Relaxed structures: amorphous Zr61Hf23Al16 oxynitride with 35% N

A learned potential made each cell by melting and quenching, and DFT then relaxed it at 0 K.

A cell of the glass, with its volume free (Al6Hf9N22O40Zr23), relaxed in r2SCAN+rVV10:
100
Lattice="10.8612 0 0 0 10.8612 0 0 0 10.8612" pbc="T T T"
N 1.807 9.435 0.021
O 6.504 0.167 0.231
O 6.645 6.187 0.159
Al 0.372 10.64 0.246
Al 8.431 5.686 0.373
O 5.033 8.512 0.435
N 3.198 1.277 0.832
O 8.214 3.996 0.841
Zr 3.786 10.166 0.789
N 4.051 5.958 1.086
Hf 1.369 2.353 1.172
N 5.673 3.108 1.304
Zr 1.801 7.604 1.345
O 7.359 8.421 1.879
N 0.561 0.485 1.999
N 7.892 1.576 2.037
O 9.374 6.123 1.959
Zr 5.699 7.013 2.056
Zr 7.036 10.51 2.085
Al 3.028 5.02 2.248
O 10.647 3.032 2.307
O 1.418 5.749 2.292
Zr 4.413 1.976 2.395
O 0.233 8.375 2.46
O 2.791 9.239 2.456
Zr 7.329 3.68 2.584
N 5.056 10.797 2.632
N 2.655 3.249 2.664
Hf 9.745 1.296 2.852
Zr 9.051 7.988 2.909
N 6.758 5.593 3.086
Zr 10.642 4.847 3.212
O 8.932 10.155 3.188
Zr 1.233 9.979 3.474
O 4.751 7.906 3.629
O 3.736 5.306 3.85
N 8.842 3.908 4.204
N 4.782 2.572 4.444
Hf 4.631 9.88 4.515
Hf 2.998 3.667 4.703
O 10.751 6.353 4.68
O 2.405 0.121 4.808
O 10.31 1.133 4.777
N 8.263 7.763 4.76
O 0.891 3.93 4.879
Hf 7.724 5.778 4.932
O 2.206 7.887 4.882
O 6.595 9.736 4.908
O 10.813 9.4 5.147
Hf 3.922 6.831 5.226
Zr 8.718 10.074 5.413
Al 0.589 7.8 5.495
O 7.662 1.084 5.602
Zr 9.066 2.537 5.838
N 6.002 6.151 6.02
Zr 5.769 2.003 6.075
N 4.573 8.527 6.144
O 2.771 5.264 6.245
O 4.697 0.314 6.324
Hf 1.218 0.709 6.527
O 7.313 3.507 6.495
Zr 0.212 5.156 6.47
Hf 6.582 8.197 6.548
O 9.028 5.814 6.71
O 4.818 3.456 7.213
O 10.103 3.562 7.184
O 0.421 7.192 7.171
N 8.413 9.218 7.229
N 10.246 0.915 7.427
N 2.128 2.323 7.548
Zr 6.464 4.868 7.74
Zr 3.986 9.711 7.696
O 1.938 10.146 7.701
Zr 3.118 4.276 8.044
Zr 9.206 7.262 8.204
O 7.105 6.814 8.346
O 1.069 4.786 8.423
N 5.935 9.078 8.446
Hf 9.161 10.651 8.72
O 7.316 0.798 8.815
O 4.724 5.552 8.834
O 3.459 7.983 8.751
Zr 0.066 2.709 8.923
O 10.316 8.874 8.983
Zr 1.435 8.364 9.163
Al 6.073 10.6 9.439
Zr 2.94 1.483 9.516
O 6.587 3.664 9.514
N 4.267 10.859 9.503
Zr 5.34 7.485 9.577
O 9.221 2.282 9.763
N 9.494 5.982 9.791
O 3.513 3.45 9.899
Al 0.365 5.421 10.036
N 0.995 1.263 10.131
N 1.398 6.805 10.432
Zr 7.512 2.15 10.675
O 0.648 3.828 10.744
O 9.508 10.567 10.75
Zr 5.099 4.503 10.801

A cell of the glass, with its volume free (Al6Hf9N22O42Zr24), relaxed in r2SCAN+rVV10:
103
Lattice="10.8858 0 0 0 10.8858 0 0 0 10.8858" pbc="T T T"
Zr 1.373 7.719 0.406
Zr 5.748 3.61 0.491
Al 2.169 4.756 0.619
N 1.602 1.279 0.773
Hf 3.827 9.827 0.813
O 4.155 0.891 0.913
Zr 10.803 2.405 0.886
O 7.357 9.597 0.871
O 5.406 5.688 1.022
N 7.39 2.565 1.165
Zr 8.983 8.1 1.184
N 9.217 6.072 1.254
N 3.612 3.71 1.372
Hf 8.365 0.557 1.456
O 0.588 4.195 1.515
O 2.377 8.857 1.917
N 1.996 6.135 2.057
O 0.023 7.696 2.28
O 4.915 9.036 2.332
O 9.484 9.909 2.339
Zr 3.138 1.866 2.528
N 9.626 1.864 2.589
Zr 4.004 5.486 2.692
Hf 10.633 5.637 2.736
Al 6.606 9.294 2.656
Al 8.192 3.049 2.803
O 6.967 0.138 2.885
O 7.625 7.868 2.909
Al 1.973 7.612 3.138
O 5.062 2.286 3.287
O 8.743 4.632 3.27
O 1.472 2.052 3.797
N 3.631 0.276 4.024
N 5.705 5.456 4.001
Al 10.639 1.619 4.095
Zr 10.116 9.056 4.072
Zr 7.666 6.153 4.195
N 3.468 7.168 4.243
O 7.256 2.619 4.321
O 3.46 4.105 4.286
Zr 5.959 0.784 4.481
O 9.652 6.777 4.488
O 1.145 8.382 4.479
Zr 4.024 9.187 4.56
O 6.024 9.555 4.635
O 0.515 5.009 4.655
Hf 5.399 3.6 4.845
N 10.863 0.009 5.056
O 10.098 2.702 5.358
Zr 2.071 0.602 5.467
N 8.72 9.172 5.485
Zr 1.936 4.033 5.685
Hf 4.666 6.345 5.876
O 7.57 0.638 6.026
N 8.133 4.686 6.028
O 6.831 6.915 6.039
O 5.226 1.893 6.117
Hf 8.33 2.602 6.167
Zr 10.033 5.551 6.237
Zr 1.886 7.723 6.311
N 2.723 9.746 6.31
Hf 6.934 8.9 6.444
O 2.295 2.275 6.496
O 4.711 8.261 6.469
O 5.316 4.551 6.629
N 2.746 5.737 6.671
Zr 9.491 10.627 6.745
N 0.132 7.146 7.157
O 0.477 4.303 7.427
O 9.349 1.65 7.799
Hf 6.98 5.072 7.787
O 5.736 10.159 7.797
O 7.126 2.951 7.91
Zr 5.47 1.375 8.147
N 8.208 9.232 8.075
O 8.819 6.041 8.215
Zr 3.724 9.534 8.211
O 10.819 9.877 8.205
O 2.538 7.828 8.305
O 5.542 6.38 8.459
Zr 1.797 5.828 8.637
Zr 9.835 8.036 8.692
N 3.68 0.635 8.791
Al 0.507 3.171 8.821
O 1.1 1.525 9.005
Zr 8.397 2.245 9.537
O 6.902 0.715 9.661
O 4.942 2.802 9.731
Zr 6.926 9.552 9.684
N 1.953 3.923 9.768
O 7.225 4.492 9.922
O 0.15 6.466 9.859
N 9.965 3.521 9.993
Zr 0.51 10.755 10.013
Hf 2.963 2.058 10.154
Zr 4.828 6.779 10.24
O 8.201 7.667 10.196
N 4.954 8.841 10.186
Zr 9.103 5.414 10.279
O 2.219 9.488 10.359
N 2.849 6.359 10.48
N 9.627 0.831 10.699
O 10.53 8.844 10.666

A cell of the glass, with its volume free (Al6Hf9N22O40Zr23), relaxed in r2SCAN+rVV10:
100
Lattice="10.7402 0 0 0 10.7402 0 0 0 10.7402" pbc="T T T"
O 0.068 4.256 0.046
N 10.1 1.574 0.155
O 2.831 4.74 0.178
O 9.109 9.741 0.217
N 8.079 4.026 0.254
N 1.383 9.532 0.271
N 6.055 8.952 0.421
O 5.364 3.747 0.644
O 7.258 1.421 0.668
N 4.31 10.683 0.793
Hf 9.463 5.669 0.892
O 2.698 2.291 1.092
Zr 7.868 8.401 1.189
Hf 1.428 3.897 1.612
Zr 9.188 0.654 1.746
Zr 4.384 5.364 1.715
Zr 6.994 3.2 1.841
O 0.484 5.64 2.113
Hf 4.769 8.908 2.125
Al 1.402 9.593 2.117
O 3.569 7.228 2.218
Zr 3.712 1.118 2.387
O 8.957 7.133 2.375
O 6.308 7.441 2.552
O 3.013 9.847 2.754
N 0.152 0.009 2.916
N 2.903 4.672 2.917
O 8.538 4.708 2.853
N 8.193 9.838 2.909
O 0.256 2.894 2.989
O 0.779 8.175 2.962
N 8.308 1.995 3.105
O 5.368 2.101 3.097
O 5.951 4.752 3.087
Zr 1.907 6.494 3.376
Al 9.411 3.392 3.603
Hf 7.504 6.368 3.729
O 5.528 10.032 3.701
Zr 9.821 9.073 3.9
O 2.504 1.222 4.077
Zr 7.474 0.472 4.387
Zr 0.417 1.362 4.501
Zr 5.449 3.394 4.758
O 0.719 5.571 4.95
O 8.938 7.344 4.92
O 2.973 6.82 5.228
O 9.688 2.997 5.282
O 5.956 7.664 5.301
O 7.146 5.103 5.443
Al 5.432 9.373 5.366
N 9.423 10.596 5.388
Al 3.137 0.599 5.617
O 7.003 2.467 5.676
O 0.833 8.556 5.749
O 1.52 2.889 5.848
O 3.75 9.668 5.916
O 4.425 1.734 6
N 4.37 4.587 5.95
Zr 2.305 4.703 6.138
Zr 10.463 6.806 6.181
N 6.601 10.518 6.216
O 1.437 0.405 6.296
Zr 5.636 6.103 6.495
Zr 8.5 3.841 6.772
Zr 2.675 8.002 6.786
Al 0.3 9.808 6.948
Hf 8.228 10.17 7.375
Zr 5.967 1.74 7.53
N 9.371 5.685 7.526
O 9.701 8.551 7.488
N 1.572 6.283 7.567
Zr 0.978 2.107 7.699
O 4.313 7.08 7.796
O 10.211 0.318 7.991
N 9.976 3.138 8.19
O 6.731 6.32 8.246
N 7.141 3.446 8.281
O 1.455 9.15 8.315
N 2.073 3.873 8.359
O 7.367 8.787 8.608
N 7.504 0.822 8.687
Hf 8.726 7.221 8.812
O 4.619 4.263 8.869
Zr 0.215 4.935 8.854
O 4.747 9.534 8.856
Hf 3.246 5.739 9.145
N 4.747 1.411 9.216
N 1.929 1.176 9.303
Hf 5.689 7.872 9.426
Zr 8.59 2.42 9.686
Hf 3.361 2.777 9.833
Zr 6.483 4.807 9.812
Zr 3.145 10.295 9.837
O 2.873 7.579 9.914
Al 1.192 8.023 9.884
Zr 0.052 0.008 9.965
N 10.494 6.847 9.969
Zr 6.127 0.164 10.245
O 4.989 6.241 10.466
N 7.802 6.686 10.605

A cell of the glass, with its volume free (Al6Hf9N22O42Zr24), relaxed in r2SCAN+rVV10:
103
Lattice="11.015 0 0 0 11.015 0 0 0 11.015" pbc="T T T"
O 9.362 2.487 0.095
O 4.612 5.295 0.113
O 0.481 8.549 0.127
N 3.848 1.042 0.177
O 3.549 9.144 0.215
Zr 5.146 10.385 0.231
Hf 9.092 4.47 0.522
Al 7.773 8.77 0.528
O 6.087 8.191 0.643
Zr 10.529 0.83 0.747
O 2.232 6.839 1.044
O 7.456 5.551 1.094
Zr 7.568 1.691 1.237
O 3.063 3.481 1.164
Hf 2.291 1.642 1.451
Zr 1.889 8.908 1.491
N 10.56 5.514 1.633
O 1.256 10.857 1.598
Hf 3.341 5.346 1.717
O 5.764 2.806 1.777
N 8.994 0.412 1.953
O 6.043 0.165 2.098
O 0.498 2.47 2.075
O 8.505 8.644 2.121
O 8.317 3.37 2.201
Zr 6.733 4.534 2.829
O 4.917 5.431 2.879
Zr 9.595 7.098 2.898
Zr 0.447 4.253 3.118
N 0.535 8.035 3.1
O 3.187 1.524 3.272
O 3.254 8.326 3.362
Zr 5.287 1.463 3.548
Hf 8.138 10.404 3.479
N 2.3 5.298 3.616
O 7.937 5.867 3.713
Al 1.997 7.129 3.898
O 7.195 1.029 4.261
N 5.944 3.416 4.447
N 10.333 4.803 4.644
Zr 4.784 8.854 4.741
O 6.866 9.178 4.728
N 9.415 7.723 4.84
Zr 4.204 4.774 4.911
Zr 0.094 9.007 4.929
N 9.508 10.459 4.968
N 4.552 10.973 4.978
O 5.043 6.756 5.087
O 1.144 10.752 5.22
Zr 2.653 1.085 5.288
O 0.869 2.241 5.418
O 3.549 2.943 5.631
Zr 8.668 5.832 5.607
O 1.627 7.605 5.586
Hf 7.412 2.538 5.719
Al 10.633 0.785 5.792
O 9.431 2.125 5.855
Hf 8.377 9.003 6.241
Zr 10.825 3.704 6.398
N 7.884 4.25 6.764
N 4.68 8.78 6.849
O 1.569 4.853 6.887
N 4.533 4.968 7.011
Hf 5.651 6.832 7.04
O 10.365 8.808 7.048
N 7.725 7.198 7.138
Zr 5.303 10.94 7.062
O 3.44 0.967 7.245
N 6.049 2.032 7.228
O 10.148 5.734 7.181
Al 4.296 2.927 7.293
Zr 0.997 6.659 7.255
O 7.382 10.381 7.458
O 10.924 0.438 7.559
O 0.12 3.118 8.386
O 8.728 1.965 8.515
Zr 7.246 3.402 8.592
O 2.485 6.994 8.593
Hf 9.023 6.517 8.755
N 2.042 9.921 8.845
Al 10.464 1.531 8.906
Zr 3.698 5.265 8.946
Zr 3.743 8.715 8.861
Zr 0.073 9.625 8.865
N 3.303 2.977 8.957
N 5.091 6.963 9.019
O 10.907 7.418 9.015
N 4.898 10.513 9.138
Zr 7.763 0.334 9.247
Hf 2.891 0.772 9.3
O 5.514 4.094 9.296
Al 1.503 3.29 9.488
O 7.789 5.149 9.638
N 9.798 10.968 9.92
O 10.178 5.256 10.022
O 1.815 4.938 10.076
O 8.281 7.701 10.245
N 1.156 1.641 10.317
N 6.674 1.898 10.338
Zr 6.262 6.466 10.64
Zr 0.599 6.468 10.815
Zr 4.852 2.924 10.854
O 7.285 10.338 10.951

A cell of the glass, with its volume free (Al6Hf9N22O40Zr23), relaxed in r2SCAN+rVV10:
100
Lattice="10.7591 0 0 0 10.7591 0 0 0 10.7591" pbc="T T T"
N 2.301 10.155 0.048
Hf 0.783 3.882 0.148
O 7.63 10.73 0.248
Hf 9.018 1.506 0.453
Zr 3.59 1.084 0.595
O 5.577 5.095 0.634
N 6.389 7.927 0.619
O 9.098 8.175 0.563
Zr 3.577 4.858 1.045
N 10.321 5.557 1.13
Zr 5.985 9.843 1.213
O 7.425 2.9 1.39
N 2.882 6.783 1.388
Hf 0.703 10.314 1.439
N 10.318 2.813 1.463
O 0.849 8.322 1.538
O 4 2.965 1.64
Al 7.844 7.807 1.746
O 1.758 4.389 1.987
O 9.652 0.326 2.054
O 4.19 9.349 2.094
O 5.144 0.898 2.214
N 2.078 0.95 2.326
Zr 8.948 4.258 2.353
O 7.943 6.227 2.555
Zr 0.928 6.398 2.552
Hf 5.715 2.943 2.821
N 7.404 9.291 2.826
Zr 3.862 7.588 3.081
Zr 1.096 2.657 3.161
O 4.912 4.888 3.311
Al 8.661 10.51 3.321
Zr 3.573 0.034 3.565
O 10.449 4.485 3.749
N 7.512 3.838 3.873
O 2.593 9.011 3.991
Hf 6.678 5.792 4.159
N 2.476 6.372 4.172
O 9.947 9.742 4.242
N 5.518 7.487 4.303
O 8.234 1.047 4.43
O 10.675 7.17 4.352
Al 6.411 9.068 4.376
O 2.395 3.464 4.505
O 5.428 2.254 4.63
O 0.265 1.686 4.757
O 5.251 10.328 4.763
Al 9.391 8.247 5.092
O 2.927 0.916 5.253
Zr 3.611 4.964 5.312
Hf 7.247 2.473 5.54
O 8.318 6.681 5.512
O 7.762 9.175 5.534
Zr 9.96 5.231 5.604
Zr 1.886 7.788 5.571
O 5.698 4.963 5.834
Hf 9.882 0.395 5.866
Zr 1.774 2.328 6.308
Zr 4.482 0.331 6.539
O 3.253 9.261 6.516
N 8.398 4.084 6.635
O 10.116 9.079 6.607
N 0.399 4.012 6.697
O 8.486 1.432 6.843
N 3.055 6.562 6.805
O 0.315 6.714 6.897
N 2.998 3.894 7.088
O 5.835 1.752 7.302
N 0.283 1.267 7.449
Zr 6.823 5.256 7.45
Zr 7.523 8.751 7.493
Hf 4.35 8.009 7.609
N 5.708 9.8 7.684
O 3.077 1.262 7.905
Zr 9.622 2.92 7.904
Zr 1.534 5.263 7.997
N 6.291 7.18 8.006
Al 0.042 8.124 8.02
O 1.395 9.163 8.473
N 5.516 4.481 8.726
O 8.129 10.221 8.703
Zr 3.822 3.206 8.794
O 9.211 8.024 8.838
Zr 6.463 0.634 9.009
Zr 1.336 0.327 9.059
N 10.503 4.458 9.272
O 0.791 6.993 9.445
N 8.15 2.368 9.481
O 3.993 7.628 9.545
O 7.729 5.54 9.775
N 2.675 4.647 9.918
O 5.227 2.205 10.095
Zr 9.647 6.276 10.129
Hf 5.781 6.624 10.057
Al 8.975 9.538 10.148
O 2.117 2.099 10.24
Zr 6.72 3.637 10.239
O 5.019 10.576 10.329
N 10.381 0.072 10.351
Zr 2.217 8.095 10.572

A cell of the glass, with its volume free (Al7Hf8N21O39Zr22), relaxed in r2SCAN+rVV10:
97
Lattice="10.7347 0 0 0 10.7347 0 0 0 10.7347" pbc="T T T"
Al 9.603 3.234 0.143
N 0.485 4.273 0.088
Zr 2.539 4.575 0.172
Zr 8.675 10.682 0.28
Zr 4.4 7.279 0.486
N 6.792 9.582 0.636
Zr 5.004 10.67 0.586
Al 5.594 2.926 0.799
Zr 0.261 7.477 0.961
O 10.615 0.788 1.135
O 3.909 3.349 1.088
N 2.476 6.495 1.076
O 1.369 9.13 1.232
O 9.255 8.518 1.284
O 4.062 9.212 1.788
O 6.632 3.834 1.907
N 9.474 3.12 2.038
Al 0.023 4.402 1.991
O 2.401 0.635 2.146
N 5.401 1.401 2.197
O 1.774 4.018 2.289
N 5.491 7.022 2.25
Zr 7.502 8.294 2.349
O 8.421 0.529 2.377
N 0.047 6.152 2.647
Al 2.466 9.559 2.603
Zr 3.057 2.415 2.784
Hf 10.349 1.348 3.125
Zr 7.532 2.296 3.125
Hf 2.111 5.926 3.119
O 7.93 6.345 3.063
Hf 6.23 5.264 3.276
O 2.468 7.881 3.439
O 4.088 5.125 3.603
Hf 5.181 0.244 3.824
Zr 4.543 7.963 3.808
O 6.165 9.15 3.761
O 1.246 2.22 4.091
O 8.839 8.53 4.112
O 3.428 9.92 4.212
O 0.47 10.406 4.32
Hf 9.542 6.484 4.435
O 9.054 2.039 4.508
N 3.887 1.806 4.578
N 6.793 3.677 4.641
O 10.095 4.515 4.969
O 5.583 6.507 4.97
N 6.496 0.902 5.112
N 2.044 5.387 5.179
Al 10.055 9.31 5.181
Zr 2.258 0.637 5.326
Al 3.912 5.618 5.383
Zr 5.382 2.552 5.831
O 8.18 5.861 5.808
N 10.563 7.676 5.92
Zr 8.492 3.652 6.013
Zr 0.952 3.803 6.121
O 3.582 7.332 6.188
O 4.395 4.368 6.449
Zr 1.499 6.798 6.643
Zr 6.777 7.099 6.607
O 2.1 2.202 6.66
Hf 7.395 10.548 6.71
N 9.447 10.066 6.778
N 3.168 10.58 7.028
O 7.931 1.768 7.108
O 10.156 2.782 7.072
N 5.983 8.985 7.129
N 0.766 5.209 7.704
Zr 3.769 8.822 7.678
O 7.328 4.079 7.774
N 5.078 2.22 7.89
O 5.765 6.17 7.983
O 1.72 8.282 8.085
Zr 9.823 1.043 8.209
Hf 10.091 8.443 8.19
N 8.185 7.458 8.326
Zr 3.073 1.504 8.372
Zr 4.681 4.346 8.461
N 7.56 10.63 8.836
Hf 6.993 2.222 8.883
O 1.019 1.288 8.998
O 2.978 3.482 9.132
Al 10.662 5.248 9.322
Zr 7.406 5.674 9.316
Zr 6.711 8.773 9.281
N 10.232 9.914 9.638
O 4.589 8.791 9.672
O 10.594 6.983 9.778
N 8.881 1.87 9.936
O 9.016 4.664 9.855
O 4.008 5.731 9.885
O 6.125 3.94 9.997
O 3.25 0.375 10.134
O 5.935 1.53 10.484
O 6.5 6.95 10.534
Zr 1.192 0.038 10.634
